Relaxed surfaces of Zr3C2Al (P-3m1)

Miller indices refer to the conventional cell with roughly a = 3.3 Å, c = 10.1 Å. A slab's termination, or an adsorbate's site, needn't be the most stable one. Unless it was free, the lattice is the bulk crystal's, which may come from another functional.

A (10-12) slab (5 Al, 10 C and 15 Zr atoms), relaxed in r2SCAN+rVV10:
30
Lattice="3.3237 0 0 0 11.4869 0 0 0 25.6732" pbc="T T F"
Zr 1.662 1.662 7.483
C 0 0.237 7.7
Al 0 4.128 8.026
C 0 8.365 8.005
Zr 1.662 10.029 7.991
Zr 1.662 6.871 8.236
Zr 0 0.414 10.018
Al 1.662 2.995 10.14
C 1.662 10.335 10.226
Zr 0 8.65 10.389
C 1.662 6.939 10.466
Zr 0 5.44 10.717
Zr 1.662 10.421 12.524
C 0 8.87 12.716
Al 0 1.416 12.837
Zr 1.662 7.159 12.837
C 0 5.449 12.957
Zr 1.662 3.897 13.149
Zr 0 8.879 14.957
C 1.662 7.379 15.207
Zr 0 5.668 15.284
C 1.662 3.984 15.447
Al 1.662 11.323 15.534
Zr 0 2.417 15.655
Zr 1.662 7.447 17.438
Al 0 10.19 17.647
Zr 1.662 4.29 17.682
C 0 5.953 17.669
C 0 2.595 17.973
Zr 1.662 1.169 18.19

A (0001) slab (2 Al, 4 C and 6 Zr atoms), relaxed in r2SCAN+rVV10 with the first 5 atoms held:
12
Lattice="3.3237 0 0 -1.6619 2.8784 0 0 0 32.5154" pbc="T T F"
Zr 0 1.919 12.71
Al 0 0 15.075
Zr 1.662 0.959 17.44
C 0 1.919 18.638
Zr 0 0 20.045
Zr 1.662 0.959 7.542
C 0 1.919 8.678
Zr 0 0 10.121
C 1.662 0.959 11.52
C 1.662 0.959 21.445
Zr 0 1.919 22.652
Al 0 0 24.943

A (10-11) slab (10 Al, 20 C and 30 Zr atoms), relaxed in r2SCAN+rVV10:
60
Lattice="3.3237 0 0 0 20.697 0 0 0 28.8242" pbc="T T F"
Zr 1.662 1.927 7.722
Al 0 4.261 8.122
Zr 0 12.726 8.113
C 0 0.575 8.213
C 1.662 11.375 8.415
Zr 1.662 19.762 8.957
Zr 0 9.715 9.055
C 1.662 8.121 9.417
C 0 18.175 9.417
Zr 0 6.68 9.911
Zr 1.662 16.786 9.999
Al 1.662 4.012 10.258
Zr 0 1.394 10.41
Al 0 14.317 10.462
Zr 1.662 11.879 10.71
C 1.662 20.638 11.043
C 0 10.405 11.197
Zr 0 19.057 11.645
Zr 1.662 8.82 11.702
C 0 7.172 12.143
C 1.662 17.436 12.179
Zr 1.662 5.763 12.694
Zr 0 16.05 12.823
Al 0 3.187 12.887
Zr 1.662 0.635 13.216
Al 1.662 13.54 13.165
Zr 0 11.022 13.402
C 0 19.903 13.833
C 1.662 9.577 13.939
Zr 0 7.947 14.412
Zr 1.662 18.295 14.412
C 1.662 6.316 14.885
C 0 16.687 14.991
Zr 0 4.871 15.423
Zr 1.662 15.258 15.608
Al 1.662 2.353 15.66
Al 0 12.706 15.937
Zr 0 20.54 16.002
Zr 1.662 10.13 16.13
C 1.662 19.155 16.645
C 0 8.722 16.681
Zr 1.662 7.073 17.122
Zr 0 17.533 17.18
C 0 5.489 17.627
C 1.662 15.952 17.782
Zr 1.662 4.014 18.114
Al 0 1.576 18.362
Zr 0 14.5 18.415
Al 1.662 11.881 18.567
Zr 1.662 19.804 18.825
Zr 0 9.213 18.913
C 1.662 7.772 19.407
C 0 18.415 19.407
Zr 0 6.178 19.769
Zr 1.662 16.828 19.867
C 1.662 4.518 20.41
C 0 15.318 20.612
Zr 0 3.167 20.711
Al 0 11.632 20.702
Zr 1.662 13.966 21.103

A (10-15) slab (7 Al, 14 C and 21 Zr atoms), relaxed in r2SCAN+rVV10 with the first 13 atoms held:
42
Lattice="3.3237 0 0 1.6619 17.4912 0 0 0 26.921" pbc="T T F"
Zr 3.324 0.912 11.825
C 1.662 2.501 12.437
Zr 3.324 12.975 12.407
Al 3.324 8.473 12.643
C 1.662 14.446 12.848
Zr 3.324 3.972 12.878
Zr 3.324 16.035 13.46
Zr 1.662 10.607 14.043
C 3.324 0.133 14.073
Al 1.662 6.105 14.278
Zr 1.662 1.603 14.514
C 3.324 12.077 14.484
Zr 1.662 13.666 15.096
Zr 3.324 2.733 7.563
C 1.662 4.11 7.975
Al 1.662 15.262 7.956
Zr 3.324 5.682 8.699
Zr 1.662 0.181 9.128
C 1.662 7.306 9.208
Al 3.324 13.352 9.369
C 3.324 1.687 9.519
Zr 3.324 8.701 9.73
Zr 1.662 3.287 10.229
Al 1.662 11.083 10.711
C 3.324 4.886 10.798
Zr 1.662 15.335 10.827
C 3.324 16.834 11.206
Zr 1.662 6.356 11.321
Zr 3.324 8.201 15.585
C 3.324 15.262 15.793
Al 3.324 3.485 16.133
C 1.662 9.663 16.106
Zr 1.662 16.776 16.163
Zr 3.324 11.242 16.684
Zr 1.662 5.831 17.18
Al 1.662 1.532 17.408
C 1.662 12.845 17.376
C 3.324 7.219 17.685
Zr 3.324 14.267 17.78
Zr 1.662 8.857 18.21
C 3.324 10.4 18.937
Zr 1.662 11.785 19.353

A (10-17) slab (9 Al, 18 C and 27 Zr atoms), relaxed in r2SCAN+rVV10 with the first 24 atoms held:
54
Lattice="3.3237 0 0 1.6619 22.4675 0 0 0 28.5855" pbc="T T F"
Zr 3.324 21.41 11.743
Zr 3.324 4.398 11.957
Zr 1.662 9.853 12.171
C 3.324 0.333 12.393
Al 1.662 14.341 12.594
C 1.662 5.881 12.795
Zr 1.662 18.829 13.017
Zr 1.662 1.816 13.231
Zr 3.324 7.271 13.445
C 3.324 20.219 13.667
Al 3.324 11.759 13.867
C 3.324 3.299 14.068
Zr 3.324 16.248 14.29
Zr 1.662 21.702 14.504
Zr 1.662 4.69 14.718
C 1.662 17.638 14.94
Al 1.662 9.178 15.141
C 1.662 0.718 15.342
Zr 1.662 13.666 15.564
Zr 3.324 19.121 15.778
Zr 3.324 2.108 15.992
C 3.324 15.057 16.214
Al 3.324 6.597 16.414
C 1.662 20.604 16.615
Al 3.324 1.898 7.665
Zr 3.324 6.766 7.983
C 1.662 8.081 8.577
Al 3.324 22.337 8.772
Zr 1.662 4.051 9.179
Zr 3.324 9.53 9.5
C 3.324 5.481 9.787
Al 1.662 19.413 10.137
C 1.662 11.082 10.228
Zr 3.324 1.525 10.534
Zr 1.662 6.963 10.707
Zr 3.324 12.371 10.949
C 1.662 2.941 11.123
Al 3.324 17.021 11.339
C 3.324 8.465 11.485
Zr 3.324 11.066 16.765
Zr 1.662 16.516 17.041
Zr 3.324 21.978 17.226
Al 1.662 4.458 17.546
C 1.662 12.433 17.484
C 3.324 18.02 17.94
Zr 1.662 8.512 18.046
Zr 3.324 13.917 18.275
Zr 1.662 19.391 18.516
C 3.324 9.813 18.712
C 1.662 15.395 19.181
Zr 1.662 11.359 19.463
Zr 3.324 16.747 19.783
C 3.324 12.773 20.393
Zr 1.662 14.093 20.997

A (10-13) slab (10 Al, 20 C and 30 Zr atoms), relaxed in r2SCAN+rVV10 with the first 22 atoms held:
60
Lattice="3.3237 0 0 0 26.3344 0 0 0 25.8649" pbc="T T F"
C 1.662 9.195 10.958
Zr 0 10.729 11.019
C 0 22.363 10.958
Zr 1.662 23.896 11.019
Al 1.662 13.144 11.846
Al 0 26.311 11.846
Zr 1.662 2.391 12.673
C 0 3.925 12.734
Zr 0 15.558 12.673
C 1.662 17.092 12.734
Zr 1.662 5.616 12.932
Zr 0 18.783 12.932
C 0 7.308 13.131
C 1.662 20.475 13.131
Zr 1.662 8.841 13.192
Zr 0 22.009 13.192
Al 0 11.256 14.019
Al 1.662 24.423 14.019
Zr 0 0.503 14.846
Zr 1.662 13.671 14.846
C 1.662 2.037 14.907
C 0 15.204 14.907
Al 0 3.486 7.763
Zr 1.662 6.158 8.336
C 0 7.662 8.377
Zr 0 19.453 8.368
C 1.662 20.9 8.398
Zr 1.662 9.318 8.685
C 0 11.05 8.731
Zr 0 22.585 8.697
C 1.662 24.319 8.756
Zr 1.662 12.499 8.887
Zr 0 25.783 8.908
Al 1.662 1.968 9.538
Al 0 14.891 9.734
Zr 0 4.282 10.546
Zr 1.662 17.428 10.511
C 0 18.981 10.529
C 1.662 5.811 10.553
Zr 0 7.501 10.778
Zr 1.662 20.68 10.794
Zr 0 3.732 15.087
Zr 1.662 16.887 15.071
C 1.662 5.422 15.312
Zr 0 6.951 15.319
C 0 18.586 15.336
Zr 1.662 20.139 15.354
Al 0 22.676 16.131
Al 1.662 9.264 16.327
Zr 0 11.784 16.957
Zr 1.662 25.068 16.978
C 0 0.183 17.134
C 1.662 13.248 17.109
Zr 1.662 1.914 17.18
Zr 0 14.982 17.168
C 0 3.57 17.488
Zr 1.662 5.074 17.529
C 1.662 16.667 17.466
Zr 0 18.114 17.497
Al 0 7.747 18.102

A (10-13) slab (5 Al, 10 C and 15 Zr atoms), relaxed in r2SCAN+rVV10 with the first 12 atoms held:
30
Lattice="3.3237 0 0 1.6619 13.1672 0 0 0 25.0383" pbc="T T F"
Al 3.324 11.256 11.019
Zr 3.324 0.503 11.846
C 1.662 2.037 11.907
Zr 3.324 3.729 12.106
C 1.662 5.42 12.304
Zr 3.324 6.954 12.366
Al 1.662 9.368 13.192
Zr 3.324 11.783 14.019
C 3.324 0.149 14.08
Zr 1.662 1.841 14.279
C 3.324 3.532 14.477
Zr 1.662 5.066 14.539
Zr 3.324 4.37 7.545
C 1.662 5.817 7.581
Zr 3.324 7.508 7.887
C 1.662 9.196 7.948
Zr 3.324 10.658 8.116
Al 1.662 13.068 8.853
Zr 1.662 2.38 9.687
C 3.324 3.925 9.707
Zr 1.662 5.63 9.969
C 3.324 7.305 10.126
Zr 1.662 8.865 10.248
Al 3.324 7.402 15.505
Zr 1.662 9.926 16.149
C 3.324 11.383 16.289
Zr 1.662 13.155 16.355
C 1.662 1.644 16.669
Zr 3.324 3.155 16.71
Al 1.662 5.868 17.297

A (10-14) slab (6 Al, 12 C and 18 Zr atoms), relaxed in r2SCAN+rVV10 with the first 14 atoms held:
36
Lattice="3.3237 0 0 0 15.2109 0 0 0 25.841" pbc="T T F"
Zr 1.662 7.472 10.817
Zr 0 14.194 11.262
C 1.662 0.492 11.542
Zr 0 2.138 11.98
Al 0 9.744 11.98
C 1.662 3.784 12.418
Zr 0 5.293 12.698
Zr 1.662 12.015 13.143
C 0 13.525 13.423
Al 1.662 7.565 13.861
Zr 1.662 15.17 13.861
C 0 1.605 14.299
Zr 1.662 3.114 14.579
Zr 0 9.837 15.024
Zr 0 3.459 7.539
C 1.662 4.882 7.784
Zr 0 6.513 8.317
Al 0 13.864 8.414
C 1.662 8.21 8.639
Zr 0 9.643 9.014
Zr 1.662 1.118 9.368
C 0 2.656 9.602
Al 1.662 12.061 9.931
Zr 1.662 4.315 10.127
C 0 5.961 10.501
C 1.662 11.347 15.34
Zr 0 12.993 15.714
Al 0 5.247 15.91
C 1.662 14.653 16.239
Zr 0 0.98 16.473
Zr 1.662 7.665 16.827
C 0 9.098 17.203
Al 1.662 3.445 17.427
Zr 1.662 10.795 17.524
C 0 12.427 18.057
Zr 1.662 13.85 18.302

A (10-16) slab (8 Al, 16 C and 24 Zr atoms), relaxed in r2SCAN+rVV10 with the first 21 atoms held:
48
Lattice="3.3237 0 0 0 19.9269 0 0 0 27.7875" pbc="T T F"
Al 1.662 9.932 11.672
Zr 0 19.896 11.672
Zr 1.662 14.438 11.808
C 1.662 1.502 12.413
C 0 15.868 12.367
Zr 0 2.932 12.973
Al 0 7.438 13.108
Zr 1.662 17.401 13.108
Zr 0 11.944 13.243
C 1.662 13.373 13.803
C 0 18.935 13.849
Zr 1.662 0.437 14.409
Al 1.662 4.943 14.544
Zr 0 14.906 14.544
Zr 1.662 9.449 14.679
C 0 10.878 15.239
C 1.662 16.44 15.285
Zr 0 17.869 15.845
Al 0 2.448 15.98
Zr 1.662 12.412 15.98
Zr 0 6.954 16.115
Zr 0 2.154 7.58
C 1.662 3.508 8.096
Zr 0 4.98 8.934
Zr 1.662 19.502 8.948
C 0 0.962 9.471
C 1.662 6.57 9.583
Zr 0 7.911 10.17
Zr 1.662 2.498 10.284
Al 0 12.008 10.408
Zr 0 16.941 10.396
C 1.662 18.352 10.878
C 0 4.033 10.977
Zr 1.662 5.444 11.606
C 1.662 8.381 16.712
C 0 13.921 16.722
Zr 1.662 15.374 17.219
Al 1.662 0.042 17.332
Zr 0 9.931 17.391
Zr 1.662 4.51 17.499
C 0 5.845 18.13
C 1.662 11.469 18.217
Zr 0 12.936 18.732
Zr 1.662 7.443 18.759
Al 0 17.192 18.839
C 0 8.947 19.588
Zr 1.662 10.296 20.096
Al 1.662 15.207 20.095

A (10-15) slab (7 Al, 14 C and 21 Zr atoms), relaxed in r2SCAN+rVV10 with the first 18 atoms held:
42
Lattice="3.3237 0 0 1.6619 17.4912 0 0 0 28.3216" pbc="T T F"
Zr 3.324 0.912 11.825
C 1.662 2.501 12.437
Zr 3.324 12.975 12.407
Al 3.324 8.473 12.643
C 1.662 14.446 12.848
Zr 3.324 3.972 12.878
Zr 3.324 16.035 13.46
Zr 1.662 10.607 14.043
C 3.324 0.133 14.073
Al 1.662 6.105 14.278
Zr 1.662 1.603 14.514
C 3.324 12.077 14.484
Zr 1.662 13.666 15.096
Zr 3.324 8.238 15.679
C 3.324 15.255 15.709
Al 3.324 3.737 15.914
C 1.662 9.709 16.12
Zr 1.662 16.726 16.149
Zr 3.324 2.725 7.565
C 1.662 4.112 7.968
Zr 3.324 5.656 8.683
Zr 1.662 0.28 9.144
C 1.662 7.274 9.183
C 3.324 1.706 9.551
Zr 3.324 8.651 9.699
Zr 1.662 3.306 10.234
C 3.324 4.889 10.798
Zr 1.662 15.33 10.799
Al 1.662 10.84 10.953
C 3.324 16.788 11.161
Zr 1.662 6.358 11.308
Zr 3.324 11.298 16.708
Zr 1.662 5.927 17.289
C 1.662 12.866 17.334
Al 1.662 1.472 17.457
Zr 3.324 14.334 17.721
C 3.324 7.302 17.78
Zr 1.662 8.996 18.283
C 3.324 10.521 18.986
Al 1.662 16.293 19.182
Zr 1.662 11.976 19.399
Al 3.324 14.421 20.606

A (10-17) slab (9 Al, 18 C and 27 Zr atoms), relaxed in r2SCAN+rVV10 with the first 30 atoms held:
54
Lattice="3.3237 0 0 1.6619 22.4675 0 0 0 29.859" pbc="T T F"
C 1.662 17.638 11.97
Al 1.662 9.178 12.171
C 1.662 0.718 12.372
Zr 1.662 13.666 12.594
Zr 3.324 19.121 12.808
Zr 3.324 2.108 13.022
C 3.324 15.057 13.244
Al 3.324 6.597 13.445
C 1.662 20.604 13.645
Zr 3.324 11.085 13.867
Zr 1.662 16.54 14.081
Zr 3.324 21.995 14.295
C 1.662 12.475 14.517
Al 1.662 4.015 14.718
C 3.324 18.023 14.919
Zr 1.662 8.503 15.141
Zr 3.324 13.958 15.355
Zr 1.662 19.413 15.569
C 3.324 9.894 15.791
Al 3.324 1.434 15.992
C 1.662 15.441 16.192
Zr 3.324 5.922 16.414
Zr 1.662 11.377 16.628
Zr 3.324 16.832 16.842
C 1.662 7.312 17.064
Al 3.324 21.32 17.265
C 3.324 12.86 17.466
Zr 1.662 3.341 17.688
Zr 3.324 8.795 17.902
Zr 1.662 14.25 18.116
Zr 3.324 1.662 7.586
C 1.662 2.976 8.187
Zr 3.324 21.483 8.8
Zr 3.324 4.397 9.123
C 3.324 0.368 9.404
C 1.662 5.927 9.858
Zr 1.662 18.847 10.074
Zr 1.662 1.848 10.311
Zr 3.324 7.213 10.566
C 3.324 20.222 10.649
C 3.324 3.327 11.101
Zr 3.324 16.267 11.352
Zr 1.662 21.723 11.543
Zr 1.662 4.702 11.821
C 3.324 4.658 18.349
Al 1.662 18.64 18.513
C 1.662 10.255 18.731
Zr 1.662 6.274 19.098
Zr 3.324 11.653 19.325
Al 3.324 16.228 19.729
C 3.324 7.681 20.021
Zr 1.662 9.066 20.647
Al 1.662 13.348 21.067
Al 3.324 11.288 22.192

A (10-16) slab (8 Al, 16 C and 24 Zr atoms), relaxed in r2SCAN+rVV10 with the first 24 atoms held:
48
Lattice="3.3237 0 0 0 19.9269 0 0 0 29.2234" pbc="T T F"
Zr 1.662 14.438 11.808
C 1.662 1.502 12.413
C 0 15.868 12.367
Zr 0 2.932 12.973
Al 0 7.438 13.108
Zr 1.662 17.401 13.108
Zr 0 11.944 13.243
C 1.662 13.373 13.803
C 0 18.935 13.849
Zr 1.662 0.437 14.409
Al 1.662 4.943 14.544
Zr 0 14.906 14.544
Zr 1.662 9.449 14.679
C 0 10.878 15.239
C 1.662 16.44 15.285
Zr 0 17.869 15.845
Al 0 2.448 15.98
Zr 1.662 12.412 15.98
Zr 0 6.954 16.115
C 1.662 8.383 16.675
C 0 13.945 16.721
Zr 1.662 15.374 17.281
Zr 0 9.917 17.416
Al 1.662 19.88 17.416
Zr 0 2.128 7.574
C 1.662 3.478 8.089
Zr 0 4.954 8.93
Zr 1.662 19.497 8.958
C 0 0.958 9.474
C 1.662 6.526 9.561
Zr 0 7.855 10.182
Zr 1.662 2.493 10.283
Zr 0 16.948 10.394
C 1.662 18.356 10.884
C 0 4.02 10.977
Zr 1.662 5.441 11.605
Al 1.662 9.909 11.635
Zr 0 19.914 11.681
Zr 1.662 4.527 17.527
C 0 5.852 18.138
C 1.662 11.433 18.151
Zr 0 12.866 18.655
Zr 1.662 7.496 18.776
Al 0 17.436 18.768
C 0 8.961 19.609
Zr 1.662 10.378 20.141
Al 1.662 14.708 20.262
Al 0 12.717 21.534
